Relaxed structures: P-1 HfZrO4(001) [baddeleyite (001)] on P42/nmc ZrO2(001)

1 cell of HfZrO4(001) on 2 of ZrO2(001), with [010] along [110]; the film is strained by −0.6% and −2.1% in the plane and +1.2% along its normal. The learned potential PET-MAD placed the film on the substrate, for up to three pairs of terminations. DFT then relaxed up to 6 Å on each side of the interface, with the rest of the substrate held and the rest of the film rigid, and the same atoms of each slab alone.

The strained slab of P-1 HfZrO4(001) [baddeleyite (001)] alone (8 Hf, 32 O and 8 Zr atoms), relaxed in r2SCAN+rVV10:
48
Lattice="3.5958 3.5958 0 -3.5958 3.5958 0 0 0 34.56" pbc="T T F"
O 2.367 2.893 6.936
O -1.131 2.698 7.243
Hf 0.522 6.504 7.868
Zr 0.684 2.82 8.085
O 0.493 4.736 8.65
O -2.571 4.524 9.022
O 2.591 3.04 9.538
O -0.421 2.786 10.042
Zr -0.782 4.775 10.458
Hf -0.582 0.966 10.865
O 1.061 4.917 11.254
O -2.3 4.2 11.814
O -0.873 6.31 12.131
O -0.637 1.943 12.801
Hf 0.999 6.017 13.097
Zr 1.239 2.17 13.534
O 0.779 4.146 13.827
O -2.016 3.861 14.526
O -0.53 6.105 14.754
O 0.276 2.226 15.454
Zr -0.187 4.202 15.745
Hf 0.055 0.354 16.181
O 1.691 4.424 16.477
O -1.662 3.622 17.169
O -0.265 5.743 17.393
O -0.023 1.345 18.085
Hf 1.613 5.419 18.381
Zr -1.743 5.167 18.818
O 1.392 3.547 19.111
O -1.402 3.263 19.81
O 0.083 5.506 20.038
O 0.89 1.627 20.738
Zr 0.427 3.604 21.029
Hf -2.927 3.351 21.465
O 2.304 3.826 21.761
O -1.058 3.06 22.427
O 0.376 5.164 22.75
O 0.607 0.865 23.299
Hf 2.246 4.811 23.703
Zr -1.152 4.598 24.101
O 2.106 2.991 24.535
O -0.912 2.743 25.017
O 0.659 4.847 25.54
O -2.425 4.638 25.908
Zr 0.986 2.957 26.479
Hf -2.463 2.868 26.697
O 2.799 3.059 27.343
O -0.702 2.882 27.624

The interface (8 Hf, 60 O and 22 Zr atoms), relaxed in r2SCAN+rVV10:
90
Lattice="3.5958 3.5958 0 -3.5958 3.5958 0 0 0 53.76" pbc="T T F"
O -1.817 3.603 7.376
O 1.779 3.603 7.376
Zr 1.781 1.804 8.323
Zr 1.781 5.4 8.323
O -0.016 1.808 9.261
O -0.016 5.404 9.261
O -1.815 3.605 9.993
O 1.781 3.605 9.993
Zr -0.019 3.597 10.963
Zr 3.577 3.597 10.963
O -0.007 1.799 11.968
O -0.007 5.395 11.968
O -1.8 3.596 12.573
O 1.796 3.596 12.573
Zr -1.798 1.798 13.582
Zr 1.798 1.798 13.582
O 0 1.798 14.623
O 0 5.394 14.623
O -1.798 3.596 15.142
O 1.798 3.596 15.142
Zr 0 0 16.183
Zr 0 3.596 16.183
O 0 1.798 17.224
O 0 5.394 17.224
O -1.798 3.596 17.742
O 1.798 3.596 17.742
Zr -1.798 1.798 18.784
Zr 1.798 1.798 18.784
O 0.007 1.575 19.696
O -0.009 5.475 19.878
O -1.702 3.551 20.333
O 1.7 3.615 20.464
Zr 0.063 0.08 21.28
Zr -0.038 3.806 21.552
O 0.034 1.867 22.224
O -0.378 5.638 22.559
O -1.952 3.603 22.949
O 1.266 3.839 23.299
Zr 1.385 1.842 23.91
Zr 1.197 5.629 24.274
O -0.421 1.842 24.806
O -0.656 5.973 25.263
O -2.129 3.899 25.597
O 1.191 4.446 26.088
Zr -0.399 0.619 26.565
Hf -0.624 4.423 26.971
O -0.336 2.45 27.41
O 2.627 2.69 27.945
O -2.457 4.142 28.231
O 0.474 4.392 28.825
Hf 0.819 2.405 29.21
Zr 0.591 6.244 29.639
O -1.026 2.274 30.001
O 2.291 2.992 30.616
O -2.682 4.488 30.869
O 0.639 5.272 31.571
Zr -0.98 1.214 31.863
Hf -1.233 5.051 32.299
O -0.758 3.091 32.594
O 2.036 3.334 33.287
O 0.561 1.135 33.511
O -0.241 4.973 34.203
Hf 0.237 3.014 34.499
Zr -0.015 6.849 34.936
O -1.635 2.793 35.229
O 1.677 3.594 35.928
O 0.324 1.484 36.156
O 0.041 5.886 36.856
Zr -1.578 1.828 37.147
Hf 1.765 2.069 37.583
O -1.356 3.705 37.879
O 1.438 3.948 38.572
O -0.037 1.749 38.796
O -0.839 5.587 39.487
Hf -0.361 3.627 39.783
Zr 2.983 3.867 40.22
O -2.233 3.407 40.513
O 1.096 4.173 41.19
O -0.299 2.086 41.51
O -0.566 6.388 42.071
Zr -2.19 2.446 42.47
Hf 1.192 2.667 42.864
O -2.044 4.281 43.288
O 0.937 4.504 43.782
O -0.594 2.405 44.289
O 2.458 2.618 44.667
Hf -0.918 4.296 45.189
Zr 2.519 4.382 45.485
O -2.708 4.156 46.08
O 0.732 4.348 46.38

The strained slab of P-1 HfZrO4(001) [baddeleyite (001)] alone (8 Hf, 32 O and 8 Zr atoms), relaxed in r2SCAN+rVV10:
48
Lattice="3.5958 3.5958 0 -3.5958 3.5958 0 0 0 34.56" pbc="T T F"
O -2.318 4.335 6.944
O 1.112 4.543 7.259
Zr -0.51 0.704 7.831
Hf -0.676 4.384 8.134
O -0.455 2.468 8.649
O 2.589 2.681 9.032
O -2.54 4.175 9.536
O 0.436 4.398 10.048
Hf 0.812 2.419 10.455
Zr 0.601 6.235 10.855
O -1.026 2.286 11.243
O 2.301 3.001 11.811
O 0.91 0.911 12.13
O 0.642 5.274 12.81
Zr -0.978 1.216 13.101
Hf -1.23 5.053 13.537
O -0.755 3.093 13.833
O 2.039 3.336 14.526
O 0.564 1.137 14.75
O -0.239 4.975 15.441
Hf 0.239 3.015 15.737
Zr -0.012 6.851 16.174
O -1.632 2.795 16.467
O 1.679 3.596 17.166
O 0.327 1.486 17.394
O 0.044 5.888 18.094
Zr -1.576 1.829 18.385
Hf 1.768 2.071 18.821
O -1.353 3.706 19.117
O 1.44 3.949 19.81
O -0.035 1.751 20.034
O -0.837 5.589 20.726
Hf -0.359 3.629 21.022
Zr 2.985 3.869 21.459
O -2.23 3.408 21.752
O 1.098 4.175 22.429
O -0.297 2.088 22.748
O -0.563 6.39 23.31
Zr -2.188 2.448 23.708
Hf 1.195 2.668 24.102
O -2.042 4.282 24.527
O 0.939 4.506 25.021
O -0.592 2.406 25.528
O 2.46 2.619 25.905
Hf -0.916 4.298 26.428
Zr 2.522 4.384 26.724
O -2.706 4.158 27.318
O 0.735 4.35 27.619
